Relaxed crystal structures

Rb2TeO2F4 (I4/mmm), relaxed in r2SCAN+rVV10:
{"group": "I4/mmm", "cell": {"a": 5.87, "c": 9.337}, "sites": [["Rb", "4d", 0, 0.5, 0.25], ["Te", "2a", 0, 0, 0], ["O", "4e", 0, 0, 0.1932], ["F", "8h", 0.2344, 0.2344, 0]]}

Na2TeO2F4 (P42/mnm), relaxed in r2SCAN+rVV10:
{"group": "P4_2/mnm", "cell": {"a": 4.959, "c": 10.01}, "sites": [["Te", "2a", 0, 0, 0], ["Na", "4e", 0, 0, 0.3435], ["O", "4f", 0.2559, 0.2559, 0], ["F", "8j", 0.3154, 0.3154, 0.3535]]}

NaTeOF5 (P1), relaxed in r2SCAN+rVV10:
{"group": "P1", "cell": {"a": 5.765, "b": 5.746, "c": 5.664, "alpha": 53.41, "beta": 52.35, "gamma": 54.43}, "sites": [["Te", "1a", 0, 0, 0], ["Na", "1a", 0.5025, 0.4672, 0.5099], ["O", "1a", 0.0674, 0.3499, 0.8009], ["F", "1a", 0.7586, 0.0225, 0.4107], ["F", "1a", 0.3555, 0.7366, 0.0953], ["F", "1a", 0.9175, 0.633, 0.2215], ["F", "1a", 0.2178, 0.8957, 0.6389], ["F", "1a", 0.6307, 0.1748, 0.9465]]}

KTeOF5 (P1), relaxed in r2SCAN+rVV10:
{"group": "P1", "cell": {"a": 4.973, "b": 4.91, "c": 4.867, "alpha": 97.53, "beta": 96.13, "gamma": 99.01}, "sites": [["Te", "1a", 0, 0, 0], ["K", "1a", 0.4751, 0.4792, 0.5122], ["O", "1a", 0.3048, 0.2099, 0.9362], ["F", "1a", 0.8895, 0.2895, 0.2325], ["F", "1a", 0.1682, 0.8872, 0.323], ["F", "1a", 0.6813, 0.7821, 0.0828], ["F", "1a", 0.0362, 0.6601, 0.7881], ["F", "1a", 0.7616, 0.0523, 0.6907]]}

LiTeOF5 (P1), relaxed in r2SCAN+rVV10:
{"group": "P1", "cell": {"a": 5.373, "b": 5.351, "c": 5.382, "alpha": 55.16, "beta": 55.13, "gamma": 55.94}, "sites": [["Te", "1a", 0, 0, 0], ["Li", "1a", 0.4734, 0.4611, 0.5316], ["O", "1a", 0.0905, 0.3596, 0.7788], ["F", "1a", 0.7485, 0.0641, 0.3993], ["F", "1a", 0.361, 0.7213, 0.1264], ["F", "1a", 0.8863, 0.6286, 0.2416], ["F", "1a", 0.23, 0.858, 0.6504], ["F", "1a", 0.6218, 0.1937, 0.9161]]}

NaHTeOF6 (P1), relaxed in r2SCAN+rVV10:
{"group": "P1", "cell": {"a": 5.557, "b": 6.584, "c": 6.597, "alpha": 50.56, "beta": 52.7, "gamma": 54.16}, "sites": [["Te", "1a", 0, 0, 0], ["Na", "1a", 0.594, 0.4159, 0.439], ["O", "1a", 0.2616, 0.176, 0.853], ["F", "1a", 0.7163, 0.8219, 0.1667], ["F", "1a", 0.6874, 0.145, 0.2671], ["F", "1a", 0.2588, 0.8218, 0.7677], ["F", "1a", 0.1708, 0.6831, 0.2773], ["F", "1a", 0.7731, 0.287, 0.7592], ["F", "1a", 0.1247, 0.2815, 0.2159], ["H", "1a", 0.1938, 0.238, 0.0671]]}

CaTe2O2F10 (P-1), relaxed in r2SCAN+rVV10:
{"group": "P-1", "cell": {"a": 5.217, "b": 5.158, "c": 9.504, "alpha": 89.36, "beta": 90.44, "gamma": 122.95}, "sites": [["Ca", "1a", 0, 0, 0], ["Te", "2i", 0.3381, 0.6459, 0.2626], ["O", "2i", 0.3375, 0.3811, 0.1424], ["F", "2i", 0.6389, 0.9883, 0.148], ["F", "2i", 0.0424, 0.6711, 0.1502], ["F", "2i", 0.3465, 0.9502, 0.3658], ["F", "2i", 0.0304, 0.361, 0.3795], ["F", "2i", 0.6475, 0.6922, 0.3768]]}

NaTeOF5 (P4/n), relaxed in r2SCAN+rVV10:
{"group": "P4/n", "origin": 1, "cell": {"a": 5.25, "c": 8.298}, "sites": [["Na", "2a", 0, 0, 0], ["Te", "2c", 0, 0.5, 0.2562], ["O", "2c", 0, 0.5, 1.0375], ["F", "2c", 0, 0.5, 0.4774], ["F", "8g", 0.3118, 0.6729, 0.2653]]}

NaTeOF5 (P-1), relaxed in r2SCAN+rVV10:
{"group": "P-1", "cell": {"a": 5.203, "b": 5.781, "c": 7.574, "alpha": 80.12, "beta": 87.55, "gamma": 89.38}, "sites": [["Te", "2i", 0.7433, 0.7437, 0.7648], ["Na", "2i", 0.7328, 0.7591, 0.2518], ["O", "2i", 0.5965, 0.7508, 0.9785], ["F", "2i", 0.6175, 0.0398, 0.656], ["F", "2i", 0.0547, 0.8899, 0.8017], ["F", "2i", 0.8951, 0.744, 0.5342], ["F", "2i", 0.9081, 0.4488, 0.8157], ["F", "2i", 0.4715, 0.5984, 0.6679]]}
